Relaxed structures from a DFT study of these cases:
- an O vacancy near the interface of amorphous Al2O3 on amorphous InGaZnO4
- an O vacancy with added Cl near the interface of amorphous Al2O3 on amorphous InGaZnO4

They can include metastable forms and reference structures, such as a clean host or a free molecule. Learned potentials proposed many of the starting structures, and made any amorphous part.

A periodic cell (Al52ClGa20In20O157Zn20, charge +1), relaxed in HSE06:
270
Lattice="11 0 0 0 11 0 0 0 25.6374" pbc="T T T"
O 7.587 9.474 0.244
Ga 8.291 3.744 0.319
O 0.256 9.918 0.255
In 2.584 3.961 0.512
O 5.693 7.195 0.632
Zn 6.902 0.233 0.653
Zn 3.554 0.54 0.677
Ga 5.693 5.319 1.083
O 8.995 5.315 1.066
In 10.962 6.135 1.144
In 3.58 7.523 1.079
O 1.393 7.714 1.123
In 9.411 9.076 1.085
O 5.875 3.233 1.189
O 3.842 5.403 1.311
O 3.083 2.21 1.632
O 9.062 2.673 1.636
Zn 10.968 2.891 1.635
O 3.348 9.8 1.585
O 0.389 0.966 1.756
Zn 1.472 9.643 1.83
O 0.924 4.469 2.178
O 5.791 0.282 2.301
O 9.673 7.513 2.532
Ga 5.819 2.091 2.566
O 8.824 10.54 2.553
O 6.404 5.58 2.866
Zn 8.46 5.775 2.917
Ga 10.391 0.287 3.125
O 4.34 7.709 3.081
Ga 2.881 2.007 3.425
In 4.321 9.883 3.448
Zn 8.844 2.826 3.546
O 0.426 9.707 3.494
O 1.103 6.704 3.705
O 7.152 2.012 3.847
O 4.626 2.665 3.881
Zn 5.023 4.675 3.983
Ga 1.375 4.859 3.954
Ga 10.776 7.95 3.955
O 2.949 0.339 4.134
In 7.45 10.895 4.224
O 1.674 2.988 4.345
O 9.29 4.532 4.256
Zn 2.92 7.112 4.262
In 6.064 7.344 4.303
O 6.061 9.405 4.431
O 10.107 1.433 4.534
O 3.233 5.172 4.561
Zn 1.645 10.159 5.002
O 7.931 6.932 5.052
O 3.013 8.822 5.133
Ga 5.757 2.378 5.491
O 6.188 4.192 5.533
Zn 0.132 2.894 5.628
O 8.79 10.068 5.621
O 10.69 8.089 5.75
O 0.853 4.852 5.859
In 8.24 5.019 5.942
O 6.674 0.9 6.03
O 5.104 6.809 6.128
In 2.8 3.988 6.322
O 4.161 2.28 6.546
In 9.815 0.494 6.646
Zn 0.308 6.483 6.692
In 8.73 8.22 6.654
O 0.879 10.707 6.71
In 3.917 8.267 6.921
Zn 2.776 0.875 7.057
O 1.516 2.491 7.146
O 9.754 2.571 7.07
O 4.228 10.352 7.328
Zn 5.628 5.347 7.379
O 9.425 6.246 7.356
O 1.802 7.6 7.573
In 6.414 10.81 7.743
O 7.436 4.414 7.786
O 7.062 8.802 7.847
Ga 0.843 9.197 7.804
O 3.972 4.453 7.989
O 8.469 0.398 8.332
In 8.086 2.546 8.491
Ga 4.394 2.676 8.49
O 10.15 8.881 8.461
O 6.072 1.876 8.644
In 0.261 3.024 8.733
Zn 8.565 5.5 8.984
O 4.21 8.259 9.027
O 3.329 1.146 9.067
Ga 3.871 10.151 9.201
O 5.908 6.038 9.316
O 1.955 9.719 9.264
O 10.953 1.098 9.466
Zn 2.26 7.546 9.547
O 9.485 3.82 9.617
In 6.295 8.072 9.622
O 5.634 10.386 9.912
Zn 1.655 0.501 9.98
O 1.657 3.852 10.015
Ga 9.982 7.886 10.025
O 8.327 7.018 10.216
In 9.369 0.141 10.303
O 4.527 3.37 10.36
Ga 4.683 5.23 10.382
O 0.478 6.903 10.371
Zn 6.044 1.435 10.562
O 8.002 1.687 10.642
O 3.178 6.354 10.797
Ga 2.874 2.965 11.151
O 9.704 9.331 11.213
O 2.223 1.326 11.626
In 9.205 3.026 11.639
In 1.196 5.283 11.563
O 3.36 9.307 11.614
O 5.886 8.35 11.889
Zn 7.505 6.277 11.953
Ga 4.205 7.434 11.984
Zn 5.057 10.27 12.033
O 5.367 5.839 12.095
O 5.274 1.17 12.261
O 10.98 3.638 12.318
O 10.174 0.971 12.461
O 2.818 4.141 12.54
O 8.07 4.539 12.452
Ga 0.965 1.226 12.907
Ga 9.767 8.892 13
Ga 2.216 9.156 13.041
O 8.247 7.77 13.211
O 0.547 8.268 13.272
Zn 4.396 4.654 13.446
O 0.624 5.609 13.583
O 3.275 7.648 13.558
Ga 6.613 8.412 13.729
Ga 6.026 1.792 13.783
O 7.867 2.093 13.848
O 1.612 10.701 13.858
O 5.965 10.098 13.974
O 5.886 3.62 14.078
Al 0.071 4.007 14.104
Al 7.707 3.989 14.091
O 0.712 2.292 14.364
Al 0.678 7.008 14.545
O 9.611 9.97 14.451
In 9.595 1.164 14.619
O 9.414 3.834 14.867
O 7.396 5.555 15.029
O 5.087 1.276 15.343
O 4.111 5.723 15.268
O 5.717 7.641 15.253
O 3.444 9.526 15.255
Al 3.676 7.573 15.356
Al 4.981 10.493 15.376
O 10.204 7.25 15.455
Al 1.94 10.444 15.635
O 1.988 6.863 15.67
O 3.049 3.395 15.777
O 0.715 4.283 15.91
Al 5.784 5.723 15.858
Al 8.668 6.459 15.942
Al 9.825 8.988 15.939
Al 2.452 5.08 16.021
Al 1.371 2.531 16.1
Cl 8.015 0.01 16.302
O 2.2 0.996 16.316
O 8.216 8.181 16.316
O 0.486 9.632 16.341
Al 4.56 2.719 16.387
O 10.514 1.922 16.538
Al 9.719 3.563 16.7
O 5.694 4.101 16.766
O 5.484 9.735 16.88
Al 6.561 8.265 16.957
O 8.9 5.174 17.163
O 8.007 2.848 17.289
O 3.89 7.654 17.297
O 6.591 6.398 17.396
Al 7.223 4.408 17.625
O 2.458 5.235 17.798
O 2.714 10.176 17.753
O 4.259 1.935 17.935
Al 4.146 9.267 17.936
Al 7.859 1.299 18.052
O 1.53 2.627 18.051
Al 0.954 9.608 18.098
Al 2.602 1.06 18.174
Al 2.682 6.871 18.356
O 10.307 3.567 18.491
O 1.347 7.968 18.566
O 10.194 9.152 18.62
O 6.446 0.575 18.737
Al 10.889 1.843 18.671
Al 1.147 4.338 18.676
O 6.758 8.525 18.73
O 0.85 0.25 18.825
O 9.315 0.931 18.921
O 0.112 5.78 18.919
Al 9.447 5.086 19.241
Al 7.194 6.808 19.171
O 7.459 4.774 19.339
O 8.933 6.858 19.34
Al 10.677 7.478 19.308
Al 5.058 1.531 19.515
O 4.542 9.341 19.681
Al 9.477 10.35 19.71
Al 6.361 9.977 19.846
O 3.305 0.902 19.916
O 3.447 6.745 19.948
O 1.89 4.269 20.354
O 5.939 6.406 20.368
O 0.478 1.96 20.45
O 5.974 2.819 20.463
O 7.979 10.205 20.537
Al 0.972 0.236 20.741
Al 6.14 4.642 20.815
Al 4.839 7.771 20.781
O 5.522 0.367 20.927
O 2.044 9.778 20.861
O 9.764 4.724 20.959
O 0.092 7.5 21.029
Al 3.733 10.48 20.988
Al 2.947 5.501 21.087
O 10.442 10.416 21.124
Al 1.315 3.028 21.501
O 6.205 8.797 21.469
O 4.37 4.59 21.653
Al 6.585 1.677 21.839
Al 0.049 5.802 21.834
Al 1.644 8.199 21.796
O 3.602 8.272 22.02
O 1.817 6.309 22.166
Al 7.59 9.634 22.165
O 8.252 2.358 22.254
O 7.181 4.873 22.314
Al 8.864 4.216 22.41
O 0.998 0.513 22.547
O 2.695 2.484 22.529
O 0.444 4.007 22.646
O 3.839 10.944 22.788
Al 4.145 3.394 22.943
Al 10.607 10.272 22.903
O 6.981 0.123 23.018
O 9.058 9.094 23.006
O 5.605 2.419 23.139
O 9.775 5.956 23.099
Al 2.458 0.883 23.338
O 0.764 8.889 23.294
O 5.034 6.475 23.572
Al 4.146 7.937 23.648
Al 6.576 5.779 23.724
Al 5.34 10.854 23.736
Al 9.279 7.48 23.777
Al 8.702 1.741 23.871
O 9.988 0.544 24.194
O 9.312 3.552 24.199
O 7.58 7.182 24.198
Al 0.099 3.932 24.338
O 5.37 9.149 24.251
O 4.067 3.5 24.704
O 2.83 8.062 24.774
O 2.129 0.54 24.988
Al 5.718 2.666 25.034
Al 1.042 8.409 25.025
O 6.686 4.625 25.107
O 5.192 0.832 25.218
O 7.504 1.971 25.179
O 1.011 5.129 25.221
O 10.27 7.673 25.237
Al 6.562 8.237 25.201
O 0.554 2.571 25.35
Al 0.426 0.749 25.524

A periodic cell (Al52Ga20In20O158Zn20), relaxed in r2SCAN:
270
Lattice="11 0 0 0 11 0 0 0 25.6374" pbc="T T T"
Ga 8.302 3.738 0.327
O 7.604 9.481 0.251
O 0.301 9.921 0.261
In 2.589 3.945 0.498
Zn 6.927 0.246 0.653
Zn 3.602 0.522 0.691
O 5.731 7.177 0.665
Ga 5.715 5.294 1.095
O 8.99 5.315 1.087
In 3.602 7.506 1.091
O 1.411 7.711 1.137
In 9.438 9.09 1.102
O 5.902 3.227 1.189
In 10.967 6.138 1.162
O 3.859 5.38 1.325
O 3.118 2.199 1.622
O 9.079 2.647 1.627
O 3.381 9.774 1.576
Zn 10.98 2.885 1.654
O 0.427 0.971 1.77
Zn 1.508 9.633 1.847
O 0.94 4.459 2.172
O 5.771 0.282 2.267
Ga 5.835 2.084 2.572
O 9.681 7.51 2.554
O 8.855 10.546 2.575
O 6.429 5.545 2.884
Zn 8.479 5.771 2.951
Ga 10.432 0.292 3.15
O 4.368 7.693 3.097
Ga 2.889 2 3.414
In 4.377 9.876 3.445
Zn 8.863 2.816 3.539
O 0.455 9.698 3.504
O 1.122 6.701 3.699
O 7.175 1.999 3.846
O 4.633 2.662 3.885
Zn 5.036 4.671 4.002
Ga 1.375 4.851 3.951
Ga 10.793 7.945 3.979
O 2.971 0.324 4.106
O 1.675 2.973 4.339
O 9.332 4.512 4.259
Zn 2.939 7.105 4.278
In 6.098 7.319 4.314
In 7.527 10.903 4.294
O 6.133 9.39 4.426
O 10.106 1.436 4.543
O 3.238 5.166 4.554
Zn 1.687 10.156 4.999
O 7.975 6.896 5.063
O 3.048 8.815 5.14
Ga 5.73 2.358 5.51
Zn 0.096 2.882 5.607
O 6.196 4.165 5.552
O 8.862 10.093 5.704
O 0.834 4.838 5.845
O 10.72 8.074 5.777
O 6.63 0.87 6.032
In 8.277 4.962 5.975
O 5.114 6.776 6.134
In 2.781 3.97 6.313
O 4.118 2.253 6.543
Zn 0.317 6.454 6.713
In 8.74 8.21 6.684
O 0.938 10.682 6.708
In 9.883 0.499 6.821
In 3.938 8.246 6.948
Zn 2.734 0.847 7.073
O 1.47 2.479 7.129
O 9.684 2.623 7.052
Zn 5.627 5.334 7.402
O 9.449 6.215 7.388
O 4.194 10.338 7.367
O 1.814 7.558 7.579
O 7.413 4.435 7.825
O 7.021 8.766 7.839
Ga 0.846 9.156 7.787
In 6.368 10.795 7.77
O 3.948 4.452 7.989
O 8.393 0.387 8.37
O 10.138 8.871 8.443
In 8.033 2.55 8.523
Ga 4.337 2.671 8.499
O 6.011 1.876 8.629
In 0.233 3.059 8.726
Zn 8.562 5.497 9.023
O 3.272 1.143 9.074
O 4.188 8.241 9.065
O 10.889 1.013 9.188
O 5.88 6.023 9.334
O 1.908 9.698 9.282
Ga 3.821 10.133 9.26
O 9.469 3.817 9.644
Zn 2.244 7.528 9.561
In 6.293 8.063 9.657
Zn 1.56 0.513 9.934
O 5.603 10.393 9.931
O 1.635 3.873 10.018
Ga 9.966 7.898 10.036
O 8.307 7.018 10.229
In 9.352 0.177 10.334
O 4.49 3.354 10.376
Ga 4.66 5.215 10.406
O 0.464 6.91 10.369
Zn 5.972 1.46 10.561
O 7.913 1.725 10.632
O 3.151 6.342 10.82
Ga 2.823 2.957 11.168
O 9.689 9.328 11.214
O 2.111 1.328 11.582
In 1.179 5.317 11.611
O 3.344 9.323 11.596
In 9.177 3.001 11.675
O 5.873 8.364 11.905
Zn 7.485 6.277 11.991
Ga 4.198 7.436 11.992
Zn 5.05 10.271 12.041
O 5.352 5.834 12.114
O 10.133 1.017 12.214
O 5.192 1.183 12.257
O 10.963 3.679 12.317
O 8.035 4.529 12.464
O 2.793 4.133 12.568
Ga 0.844 1.234 12.883
Ga 9.742 8.903 13.019
Ga 2.173 9.156 13.016
O 8.23 7.765 13.2
O 0.509 8.272 13.293
Zn 4.372 4.657 13.469
O 3.236 7.643 13.537
O 0.589 5.637 13.655
Ga 6.001 1.786 13.761
Ga 6.625 8.44 13.766
O 1.545 10.718 13.798
O 7.842 2.061 13.886
O 5.967 10.137 13.977
O 5.866 3.616 14.082
Al 0.041 4.008 14.101
Al 7.688 4.004 14.116
O 0.677 2.294 14.354
O 9.505 10.059 14.378
Al 0.575 7.057 14.633
In 9.388 1.115 14.937
O 9.396 3.809 14.862
O 7.376 5.59 15.013
O 5.641 7.674 15.223
O 3.384 9.552 15.211
O 5.071 1.289 15.324
O 4.099 5.727 15.281
Al 3.652 7.59 15.332
Al 4.924 10.514 15.348
O 10.132 7.342 15.549
Al 1.867 10.486 15.569
O 1.964 6.886 15.682
O 3.034 3.418 15.757
O 0.673 4.278 15.948
Al 5.782 5.737 15.881
Al 2.429 5.103 16.011
Al 8.612 6.54 15.976
Al 1.377 2.525 16.085
Al 9.557 9.355 16.067
O 8.078 8.276 16.221
O 2.234 1.007 16.285
O 0.412 9.749 16.316
Al 4.559 2.733 16.35
O 10.581 1.944 16.592
O 8.614 10.904 16.551
Al 9.796 3.604 16.679
O 5.722 4.09 16.762
Al 6.484 8.311 16.935
O 5.449 9.792 16.857
O 8.851 5.139 17.137
O 8.056 2.684 17.153
O 3.889 7.689 17.285
O 6.563 6.475 17.36
Al 7.275 4.202 17.61
Al 8.011 1.012 17.787
O 2.467 5.25 17.789
O 2.703 10.198 17.761
O 4.294 1.937 17.896
Al 4.132 9.302 17.937
Al 0.928 9.64 18.049
O 1.558 2.636 18.059
Al 2.623 1.072 18.164
Al 2.672 6.898 18.332
O 10.311 3.581 18.494
O 1.335 7.999 18.529
O 6.531 0.522 18.629
O 10.173 9.17 18.608
Al 10.885 1.848 18.676
Al 1.159 4.346 18.667
O 6.755 8.547 18.709
O 0.856 0.258 18.84
O 0.114 5.794 18.892
O 9.324 0.955 18.968
Al 7.178 6.811 19.096
Al 9.444 5.09 19.219
O 7.465 4.729 19.291
O 8.92 6.858 19.29
Al 10.672 7.495 19.269
Al 5.154 1.523 19.432
O 4.559 9.35 19.678
Al 9.496 10.373 19.721
Al 6.406 9.992 19.795
O 3.361 0.925 19.887
O 3.44 6.766 19.928
O 1.893 4.284 20.35
O 5.949 6.401 20.323
O 6 2.818 20.435
O 0.492 1.965 20.465
O 8.004 10.169 20.541
Al 0.987 0.238 20.744
Al 6.162 4.639 20.776
Al 4.853 7.777 20.763
O 5.587 0.372 20.863
O 9.768 4.748 20.944
O 2.084 9.796 20.872
O 0.106 7.511 21
Al 3.772 10.518 20.953
Al 2.958 5.516 21.071
O 10.466 10.407 21.138
Al 1.333 3.038 21.5
O 6.208 8.776 21.49
O 4.388 4.603 21.629
Al 6.614 1.677 21.811
Al 0.054 5.819 21.817
Al 1.668 8.204 21.784
O 3.615 8.229 22.025
O 1.819 6.306 22.163
Al 7.601 9.613 22.161
O 8.284 2.354 22.253
O 7.201 4.875 22.29
Al 8.885 4.207 22.395
O 2.719 2.49 22.521
O 1.025 0.508 22.562
O 0.439 4 22.642
O 3.887 10.953 22.761
Al 4.171 3.407 22.923
Al 10.629 10.268 22.912
O 6.994 0.113 23.008
O 9.074 9.094 23.022
O 5.639 2.439 23.116
O 9.794 5.962 23.101
Al 2.498 0.883 23.332
O 0.783 8.878 23.296
O 5.042 6.436 23.609
Al 4.163 7.906 23.649
Al 6.599 5.764 23.715
Al 5.365 10.827 23.74
Al 9.292 7.48 23.789
Al 8.728 1.737 23.875
O 10.018 0.545 24.212
O 9.329 3.551 24.21
O 7.594 7.171 24.208
Al 0.113 3.942 24.341
O 5.379 9.126 24.271
O 4.087 3.499 24.692
O 2.847 8.044 24.777
O 2.177 0.544 24.991
Al 5.74 2.667 25.017
Al 1.066 8.4 25.029
O 6.709 4.602 25.092
O 5.21 0.833 25.201
O 7.521 1.955 25.178
O 1.018 5.156 25.213
Al 6.583 8.227 25.225
O 10.282 7.676 25.253
O 0.598 2.584 25.36
Al 0.471 0.751 25.532
